Relaxed structures: P6222 NbSi2(10-10) on Pnma Na2S5(110)

6 cells of NbSi2(10-10) on 2 of Na2S5(110), with [2-42-3] along [001]; the film is strained by +0.9% and −2.0% in the plane and +0.3% along its normal. The learned potential PET-MAD placed the film on the substrate, for up to three pairs of terminations. DFT then relaxed up to 6 Å on each side of the interface, with the rest of the substrate held and the rest of the film rigid, and the same atoms of each slab alone.

The strained slab of P6222 NbSi2(10-10) alone (54 Nb and 108 Si atoms), relaxed in r2SCAN+rVV10:
162
Lattice="11.4792 0 0 0 16.257 0 0 0 25.6" pbc="T T F"
Si 5.474 0.643 7.143
Si 1.802 1.374 7.142
Si 9.301 3.352 7.143
Si 5.629 4.084 7.142
Si 1.648 6.062 7.143
Si 9.455 6.793 7.142
Si 5.474 8.771 7.143
Si 1.802 9.503 7.142
Si 9.301 11.481 7.143
Si 5.629 12.212 7.142
Si 1.648 14.19 7.143
Si 9.455 14.922 7.142
Si 9.377 1.008 7.673
Si 1.724 3.718 7.673
Si 5.551 6.427 7.673
Si 9.377 9.137 7.673
Si 1.724 11.846 7.673
Si 5.551 14.556 7.673
Nb 7.158 2.183 8.285
Nb 3.944 2.545 8.285
Nb 10.985 4.892 8.285
Nb 7.77 5.255 8.285
Nb 3.332 7.601 8.285
Nb 0.118 7.964 8.285
Nb 7.158 10.311 8.285
Nb 3.944 10.674 8.285
Nb 10.985 13.021 8.285
Nb 7.77 13.383 8.285
Nb 3.332 15.73 8.285
Nb 0.118 16.093 8.285
Si 11.291 2.364 8.984
Si 3.638 5.073 8.984
Si 7.464 7.783 8.984
Si 11.291 10.492 8.984
Si 3.638 13.201 8.984
Si 7.464 15.911 8.984
Si 5.286 0.812 9.712
Si 1.989 1.208 9.712
Si 9.112 3.521 9.712
Si 5.816 3.917 9.712
Si 1.459 6.231 9.712
Si 9.642 6.627 9.712
Si 5.286 8.94 9.712
Si 1.989 9.336 9.712
Si 9.112 11.65 9.712
Si 5.816 12.046 9.712
Si 1.459 14.359 9.712
Si 9.642 14.755 9.712
Nb 9.377 1.01 10.392
Nb 1.725 3.719 10.392
Nb 5.551 6.429 10.392
Nb 9.377 9.138 10.392
Nb 1.725 11.848 10.392
Nb 5.551 14.557 10.392
Si 7.113 2.108 11
Si 3.989 2.622 10.999
Si 10.94 4.818 11
Si 7.816 5.332 10.999
Si 3.287 7.527 11
Si 0.163 8.041 10.999
Si 7.113 10.237 11
Si 3.989 10.751 10.999
Si 10.94 12.947 11
Si 7.816 13.46 10.999
Si 3.287 15.656 11
Si 0.163 16.169 10.999
Si 11.291 2.365 11.69
Si 3.638 5.074 11.69
Si 7.465 7.784 11.69
Si 11.291 10.493 11.69
Si 3.638 13.203 11.69
Si 7.465 15.912 11.69
Nb 5.228 0.791 12.435
Nb 2.049 1.23 12.435
Nb 9.055 3.501 12.435
Nb 5.875 3.939 12.435
Nb 1.402 6.21 12.435
Nb 9.702 6.649 12.435
Nb 5.228 8.92 12.435
Nb 2.049 9.358 12.435
Nb 9.055 11.629 12.435
Nb 5.875 12.068 12.435
Nb 1.402 14.339 12.435
Nb 9.702 14.777 12.435
Si 9.379 1.012 13.188
Si 1.726 3.722 13.188
Si 5.552 6.431 13.188
Si 9.379 9.141 13.188
Si 1.726 11.85 13.188
Si 5.552 14.56 13.188
Si 7.19 2.177 13.861
Si 3.917 2.559 13.858
Si 11.017 4.886 13.861
Si 7.743 5.268 13.858
Si 3.364 7.596 13.861
Si 0.09 7.978 13.858
Si 7.19 10.305 13.861
Si 3.917 10.687 13.858
Si 11.017 13.015 13.861
Si 7.743 13.397 13.858
Si 3.364 15.724 13.861
Si 0.09 16.106 13.858
Nb 11.29 2.365 14.479
Nb 3.637 5.075 14.479
Nb 7.463 7.784 14.479
Nb 11.29 10.494 14.479
Nb 3.637 13.203 14.479
Nb 7.463 15.913 14.479
Si 5.202 0.758 15.181
Si 2.076 1.266 15.176
Si 9.029 3.468 15.181
Si 5.902 3.976 15.176
Si 1.376 6.177 15.181
Si 9.728 6.685 15.176
Si 5.202 8.887 15.181
Si 2.076 9.395 15.176
Si 9.029 11.596 15.181
Si 5.902 12.104 15.176
Si 1.376 14.306 15.181
Si 9.728 14.814 15.176
Si 9.376 1.013 15.777
Si 1.723 3.722 15.777
Si 5.549 6.432 15.777
Si 9.376 9.141 15.777
Si 1.723 11.851 15.777
Si 5.549 14.56 15.777
Nb 7.15 2.148 16.559
Nb 3.947 2.588 16.555
Nb 10.976 4.858 16.559
Nb 7.774 5.298 16.555
Nb 3.323 7.567 16.559
Nb 0.121 8.007 16.555
Nb 7.15 10.277 16.559
Nb 3.947 10.717 16.555
Nb 10.976 12.986 16.559
Nb 7.774 13.426 16.555
Nb 3.323 15.696 16.559
Nb 0.121 16.136 16.555
Si 11.288 2.37 17.331
Si 3.635 5.08 17.331
Si 7.461 7.789 17.331
Si 11.288 10.499 17.331
Si 3.635 13.208 17.331
Si 7.461 15.918 17.331
Si 5.191 0.745 17.992
Si 2.091 1.28 17.99
Si 9.017 3.454 17.992
Si 5.918 3.989 17.99
Si 1.365 6.163 17.992
Si 9.744 6.699 17.99
Si 5.191 8.873 17.992
Si 2.091 9.408 17.99
Si 9.017 11.582 17.992
Si 5.918 12.118 17.99
Si 1.365 14.292 17.992
Si 9.744 14.827 17.99
Nb 9.377 1.013 18.412
Nb 1.724 3.722 18.412
Nb 5.551 6.432 18.412
Nb 9.377 9.141 18.412
Nb 1.724 11.851 18.412
Nb 5.551 14.56 18.412

The interface (48 Na, 54 Nb, 120 S and 108 Si atoms), relaxed in r2SCAN+rVV10:
330
Lattice="11.4792 0 0 0 16.257 0 0 0 48" pbc="T T F"
S 4.973 3.686 7.051
S 10.713 3.686 7.051
Na 1.484 5.383 7.379
Na 7.223 5.383 7.379
S 0.855 2.805 7.96
S 6.595 2.805 7.96
S 4.072 4.996 8.401
S 9.811 4.996 8.401
S 5.031 6.871 8.406
S 10.771 6.871 8.406
S 4.861 10.511 8.512
S 10.6 10.511 8.512
Na 0.053 0.57 9.41
Na 5.793 0.57 9.41
Na 2.902 8.739 9.41
Na 8.642 8.739 9.41
S 0.859 6.737 9.756
S 6.598 6.737 9.756
S 0.676 10.546 9.813
S 6.416 10.546 9.813
S 1.556 12.45 9.821
S 7.295 12.45 9.821
S 3.55 2.201 10.388
S 9.289 2.201 10.388
S 4.772 14.572 10.516
S 10.511 14.572 10.516
Na 1.219 3.988 10.567
Na 6.959 3.988 10.567
Na 4.078 11.833 11.091
Na 9.818 11.833 11.091
S 1.978 1.225 11.292
S 7.718 1.225 11.292
S 0.669 13.622 11.298
S 6.409 13.622 11.298
S 4.471 3.37 11.845
S 10.21 3.37 11.845
S 3.522 5.218 11.941
S 9.262 5.218 11.941
S 3.872 9.099 11.943
S 9.612 9.099 11.943
Na 0.016 7.056 12.547
Na 5.756 7.056 12.547
Na 2.879 15.133 12.575
Na 8.618 15.133 12.575
S 1.92 5.041 13.23
S 7.659 5.041 13.23
S 2.228 8.897 13.168
S 7.967 8.897 13.168
S 1.295 10.741 13.271
S 7.035 10.741 13.271
S 5.097 0.478 13.719
S 10.837 0.478 13.719
Na 1.693 2.294 13.877
Na 7.432 2.294 13.877
S 3.82 12.84 13.856
S 9.559 12.84 13.856
Na 4.563 10.054 14.576
Na 10.302 10.054 14.576
S 0.95 15.766 14.596
S 6.69 15.766 14.596
S 2.228 11.87 14.733
S 7.967 11.87 14.733
S 4.165 1.607 15.182
S 9.905 1.607 15.182
S 4.79 7.307 15.223
S 10.529 7.307 15.223
S 5.097 3.451 15.284
S 10.837 3.451 15.284
Na 2.87 5.292 15.902
Na 8.609 5.292 15.902
Na 0 13.421 15.902
Na 5.74 13.421 15.902
S 0.642 7.133 16.519
S 6.382 7.133 16.519
S 0.95 3.277 16.58
S 6.69 3.277 16.58
S 1.575 8.977 16.621
S 7.314 8.977 16.621
S 3.512 14.971 17.07
S 9.252 14.971 17.07
Na 1.177 0.53 17.228
Na 6.917 0.53 17.228
S 4.79 11.076 17.207
S 10.529 11.076 17.207
Na 4.047 8.29 17.926
Na 9.787 8.29 17.926
S 1.92 14.002 17.947
S 7.659 14.002 17.947
S 0.642 10.106 18.084
S 6.382 10.106 18.084
S 4.444 16.1 18.533
S 10.184 16.1 18.533
S 3.512 1.687 18.635
S 9.252 1.687 18.635
S 3.82 5.543 18.574
S 9.559 5.543 18.574
Na 0 3.528 19.252
Na 5.74 3.528 19.252
Na 2.87 11.656 19.252
Na 8.609 11.656 19.252
S 1.92 1.513 19.931
S 7.659 1.513 19.931
S 2.228 5.369 19.87
S 7.967 5.369 19.87
S 1.295 7.213 19.972
S 7.035 7.213 19.972
S 5.097 13.207 20.421
S 10.837 13.207 20.421
S 3.82 9.312 20.558
S 9.559 9.312 20.558
Na 1.693 15.023 20.578
Na 7.432 15.023 20.578
Na 4.563 6.526 21.277
Na 10.302 6.526 21.277
S 0.95 12.238 21.298
S 6.69 12.238 21.298
S 2.228 8.342 21.435
S 7.967 8.342 21.435
S 4.79 3.779 21.924
S 10.529 3.779 21.924
S 4.165 14.336 21.883
S 9.905 14.336 21.883
S 10.746 16.247 21.946
S 5.181 16.152 22.024
Na 2.937 1.712 22.556
Na 8.591 1.712 22.694
Na 11.316 9.986 22.727
Na 5.823 10.079 22.674
S 0.681 3.689 23.197
S 7.324 5.431 23.228
S 1.49 5.603 23.25
S 0.873 16.176 23.228
S 6.35 3.613 23.273
S 6.699 15.969 23.431
S 4.987 7.688 23.61
S 3.343 11.438 23.934
S 10.3 7.447 23.974
Na 0.55 13.377 23.993
Na 7.226 13.228 24.107
Na 9.716 4.651 24.42
Na 3.896 4.85 24.469
S 6.407 6.629 24.652
S 0.576 6.695 24.77
S 1.542 10.919 24.842
S 3.106 14.577 24.783
Na 2.888 8.681 25.085
S 7.409 10.602 25.103
S 9.474 10.875 25.096
S 4.194 12.88 25.148
S 9.894 1.716 25.39
S 9.653 14.157 25.604
Na 5.217 16.027 25.817
Na 8.51 8.307 26.104
Na 0.303 15.959 26.094
S 4.013 2.257 26.153
S 7.77 3.934 26.378
S 8.181 1.919 26.505
S 9.997 12.319 26.475
S 3.854 6.744 26.613
S 1.435 4.101 26.715
S 2.303 2.252 27.347
Na 10.329 3.831 27.333
Na 5.22 4.441 27.32
S 2.245 6.939 27.857
S 2.385 14.896 27.914
S 10.092 6.753 27.999
S 6.736 14.878 27.988
S 6.892 6.799 28.17
Si 1.79 4.869 28.802
Si 8.862 1.912 28.883
Si 9.212 10.336 29.214
Si 3.183 0.085 29.345
Si 5.399 7.764 29.321
Si 1.735 13.276 29.307
Si 3.115 8.412 29.362
Si 6.821 11.106 29.385
Si 5.517 15.932 29.356
Si 6.741 2.969 29.472
Si 11.212 5.728 29.491
Si 10.665 13.837 29.469
Nb 2.614 2.621 29.944
Nb 2.627 10.886 30.049
Nb 10.233 0.035 30.129
Nb 10.245 8.111 30.079
Nb 6.483 13.56 30.083
Nb 6.47 5.458 30.174
Si 8.775 12.407 30.515
Si 4.97 1.678 30.644
Si 8.648 4.156 30.613
Si 5.016 9.838 30.578
Si 0.471 3.671 30.816
Si 0.914 15.083 30.837
Si 8.05 1.037 30.943
Si 4.199 6.415 30.871
Si 1.018 7.108 30.885
Si 8.042 9.138 30.909
Si 0.393 11.915 30.904
Si 4.258 14.571 30.878
Si 4.501 4.032 31.245
Si 0.693 9.508 31.214
Si 0.706 1.306 31.264
Si 4.559 12.171 31.287
Si 8.371 14.875 31.334
Si 8.37 6.744 31.398
Nb 2.942 0.186 32.081
Nb 9.945 2.457 32.146
Nb 2.275 5.165 32.147
Nb 10.596 5.558 32.066
Nb 6.088 7.883 32.097
Nb 2.942 8.331 32.088
Nb 9.933 10.594 32.11
Nb 6.793 11.043 32.137
Nb 2.289 13.314 32.114
Nb 6.107 16.014 32.102
Nb 6.755 2.923 32.159
Nb 10.555 13.717 32.188
Si 2.625 10.813 32.834
Si 2.62 2.67 32.861
Si 6.436 5.401 32.902
Si 10.273 8.098 32.859
Si 6.451 13.526 32.865
Si 10.273 16.23 32.874
Si 4.808 1.528 33.524
Si 0.426 3.826 33.545
Si 8.643 4.244 33.546
Si 4.815 9.664 33.525
Si 0.981 15.065 33.55
Si 8.07 1.142 33.58
Si 4.23 6.56 33.568
Si 0.978 6.933 33.556
Si 8.068 9.264 33.572
Si 0.426 11.963 33.567
Si 8.634 12.367 33.553
Si 4.247 14.699 33.567
Nb 0.708 1.319 34.169
Nb 4.529 4.04 34.184
Nb 8.358 6.755 34.181
Nb 0.708 9.451 34.164
Nb 4.528 12.177 34.163
Nb 8.358 14.877 34.18
Si 2.977 0.232 34.863
Si 9.908 2.431 34.864
Si 6.803 2.941 34.863
Si 2.255 5.141 34.864
Si 10.63 5.651 34.863
Si 6.081 7.85 34.864
Si 2.977 8.36 34.863
Si 9.908 10.56 34.864
Si 6.803 11.07 34.863
Si 2.255 13.269 34.864
Si 10.63 13.779 34.863
Si 6.081 15.979 34.864
Si 2.613 2.685 35.526
Si 6.44 5.394 35.526
Si 10.266 8.104 35.526
Si 2.613 10.813 35.526
Si 6.44 13.523 35.526
Si 10.266 16.232 35.526
Nb 8.028 1.114 36.266
Nb 4.853 1.552 36.265
Nb 0.375 3.824 36.266
Nb 8.679 4.262 36.265
Nb 4.201 6.533 36.266
Nb 1.026 6.971 36.265
Nb 8.028 9.242 36.266
Nb 4.853 9.681 36.265
Nb 0.375 11.952 36.266
Nb 8.679 12.39 36.265
Nb 4.201 14.662 36.266
Nb 1.026 15.1 36.265
Si 0.699 1.333 37.047
Si 4.526 4.043 37.047
Si 8.352 6.752 37.047
Si 0.699 9.462 37.047
Si 4.526 12.171 37.047
Si 8.352 14.881 37.047
Si 2.906 0.161 37.715
Si 9.979 2.51 37.714
Si 6.732 2.87 37.715
Si 2.326 5.219 37.714
Si 10.559 5.58 37.715
Si 6.152 7.929 37.714
Si 2.906 8.289 37.715
Si 9.979 10.638 37.714
Si 6.732 10.999 37.715
Si 2.326 13.348 37.714
Si 10.559 13.708 37.715
Si 6.152 16.057 37.714
Nb 2.611 2.688 38.287
Nb 6.437 5.397 38.287
Nb 10.264 8.107 38.287
Nb 2.611 10.816 38.287
Nb 6.437 13.526 38.287
Nb 10.264 16.235 38.287
Si 8.004 1.048 39.078
Si 4.876 1.624 39.079
Si 0.351 3.757 39.078
Si 8.702 4.333 39.079
Si 4.178 6.467 39.078
Si 1.049 7.043 39.079
Si 8.004 9.176 39.078
Si 4.876 9.752 39.079
Si 0.351 11.886 39.078
Si 8.702 12.462 39.079
Si 4.178 14.595 39.078
Si 1.049 15.171 39.079
Si 0.705 1.339 39.662
Si 4.531 4.048 39.662
Si 8.358 6.758 39.662
Si 0.705 9.467 39.662
Si 4.531 12.177 39.662
Si 8.358 14.886 39.662
Nb 2.991 0.227 40.357
Nb 9.89 2.442 40.356
Nb 6.818 2.936 40.357
Nb 2.237 5.151 40.356
Nb 10.644 5.646 40.357
Nb 6.064 7.861 40.356
Nb 2.991 8.355 40.357
Nb 9.89 10.57 40.356
Nb 6.818 11.065 40.357
Nb 2.237 13.28 40.356
Nb 10.644 13.774 40.357
Nb 6.064 15.989 40.356
Si 2.67 2.698 41.02
Si 6.497 5.407 41.02
Si 10.323 8.117 41.02
Si 2.67 10.826 41.02
Si 6.497 13.536 41.02
Si 10.323 16.245 41.02

The strained slab of P6222 NbSi2(10-10) alone (54 Nb and 108 Si atoms), relaxed in r2SCAN+rVV10:
162
Lattice="11.4792 0 0 0 16.257 0 0 0 25.6" pbc="T T F"
Si 3.589 0.465 6.835
Si 7.421 3.175 6.835
Si 11.239 5.883 6.835
Si 3.586 8.591 6.836
Si 7.41 11.3 6.837
Si 11.236 14.008 6.837
Si 9.812 2.376 7.013
Si 2.154 5.086 7.014
Si 5.982 7.795 7.013
Si 9.804 10.505 7.013
Si 2.151 13.213 7.013
Si 5.981 15.923 7.014
Nb 2.566 2.66 7.77
Nb 6.393 5.368 7.77
Nb 10.22 8.079 7.77
Nb 2.567 10.787 7.77
Nb 6.392 13.497 7.77
Nb 10.219 16.206 7.77
Si 7.886 1.087 8.13
Si 0.229 3.795 8.125
Si 4.059 6.505 8.13
Si 7.885 9.215 8.131
Si 0.235 11.925 8.136
Si 4.061 14.635 8.135
Si 4.798 1.641 8.512
Si 8.625 4.351 8.513
Si 0.972 7.058 8.51
Si 4.798 9.768 8.511
Si 8.624 12.477 8.509
Si 0.971 15.187 8.51
Si 0.658 1.331 8.939
Si 4.486 4.042 8.941
Si 8.312 6.75 8.939
Si 0.66 9.459 8.939
Si 4.486 12.168 8.94
Si 8.311 14.877 8.941
Nb 2.929 0.182 9.729
Nb 9.895 2.462 9.746
Nb 6.755 2.891 9.729
Nb 2.242 5.172 9.746
Nb 10.582 5.6 9.728
Nb 6.069 7.881 9.745
Nb 2.929 8.309 9.729
Nb 9.896 10.591 9.745
Nb 6.755 11.019 9.729
Nb 2.243 13.301 9.745
Nb 10.582 13.729 9.729
Nb 6.069 16.01 9.746
Si 2.575 2.678 10.476
Si 6.402 5.388 10.476
Si 10.228 8.097 10.475
Si 2.575 10.806 10.476
Si 6.402 13.516 10.476
Si 10.229 16.225 10.476
Si 8.037 1.124 11.155
Si 4.778 1.519 11.188
Si 0.384 3.833 11.154
Si 8.605 4.229 11.188
Si 4.211 6.543 11.155
Si 0.952 6.938 11.188
Si 8.037 9.253 11.155
Si 4.779 9.648 11.187
Si 0.384 11.963 11.155
Si 8.605 12.357 11.187
Si 4.21 14.672 11.155
Si 0.952 15.067 11.188
Nb 0.662 1.323 11.785
Nb 4.488 4.033 11.785
Nb 8.315 6.742 11.785
Nb 0.662 9.452 11.785
Nb 4.488 12.161 11.785
Nb 8.315 14.87 11.785
Si 2.944 0.221 12.479
Si 9.874 2.42 12.48
Si 6.77 2.93 12.479
Si 2.222 5.13 12.48
Si 10.597 5.64 12.479
Si 6.048 7.839 12.48
Si 2.944 8.349 12.479
Si 9.874 10.549 12.48
Si 6.77 11.059 12.479
Si 2.222 13.258 12.48
Si 10.597 13.768 12.479
Si 6.048 15.968 12.48
Si 2.58 2.674 13.142
Si 6.407 5.383 13.142
Si 10.233 8.092 13.142
Si 2.58 10.802 13.142
Si 6.407 13.511 13.142
Si 10.233 16.221 13.142
Nb 7.994 1.103 13.882
Nb 4.82 1.541 13.881
Nb 0.342 3.812 13.882
Nb 8.646 4.25 13.881
Nb 4.168 6.522 13.882
Nb 0.993 6.96 13.881
Nb 7.994 9.231 13.882
Nb 4.82 9.669 13.881
Nb 0.342 11.941 13.882
Nb 8.646 12.379 13.881
Nb 4.168 14.65 13.882
Nb 0.993 15.088 13.881
Si 0.666 1.322 14.663
Si 4.493 4.032 14.663
Si 8.319 6.741 14.663
Si 0.666 9.45 14.663
Si 4.493 12.16 14.663
Si 8.319 14.87 14.663
Si 2.873 0.149 15.331
Si 9.946 2.499 15.33
Si 6.699 2.859 15.331
Si 2.293 5.208 15.33
Si 10.525 5.568 15.331
Si 6.119 7.918 15.33
Si 2.873 8.278 15.331
Si 9.946 10.627 15.33
Si 6.699 10.987 15.331
Si 2.293 13.337 15.33
Si 10.525 13.697 15.331
Si 6.119 16.046 15.33
Nb 2.578 2.677 15.903
Nb 6.404 5.386 15.903
Nb 10.23 8.096 15.903
Nb 2.578 10.805 15.903
Nb 6.404 13.515 15.903
Nb 10.23 16.224 15.903
Si 7.971 1.036 16.694
Si 4.843 1.613 16.695
Si 0.318 3.746 16.694
Si 8.669 4.322 16.695
Si 4.144 6.455 16.694
Si 1.016 7.032 16.695
Si 7.971 9.165 16.694
Si 4.843 9.741 16.695
Si 0.318 11.874 16.694
Si 8.669 12.451 16.695
Si 4.144 14.584 16.694
Si 1.016 15.16 16.695
Si 0.672 1.328 17.278
Si 4.498 4.037 17.278
Si 8.325 6.747 17.278
Si 0.672 9.456 17.278
Si 4.498 12.166 17.278
Si 8.325 14.875 17.278
Nb 2.958 0.215 17.973
Nb 9.857 2.43 17.973
Nb 6.785 2.925 17.973
Nb 2.204 5.14 17.973
Nb 10.611 5.635 17.973
Nb 6.03 7.849 17.973
Nb 2.958 8.344 17.973
Nb 9.857 10.559 17.973
Nb 6.785 11.054 17.973
Nb 2.204 13.268 17.973
Nb 10.611 13.763 17.973
Nb 6.03 15.978 17.973
Si 2.637 2.687 18.636
Si 6.463 5.396 18.636
Si 10.29 8.106 18.636
Si 2.637 10.815 18.636
Si 6.463 13.525 18.636
Si 10.29 16.234 18.636
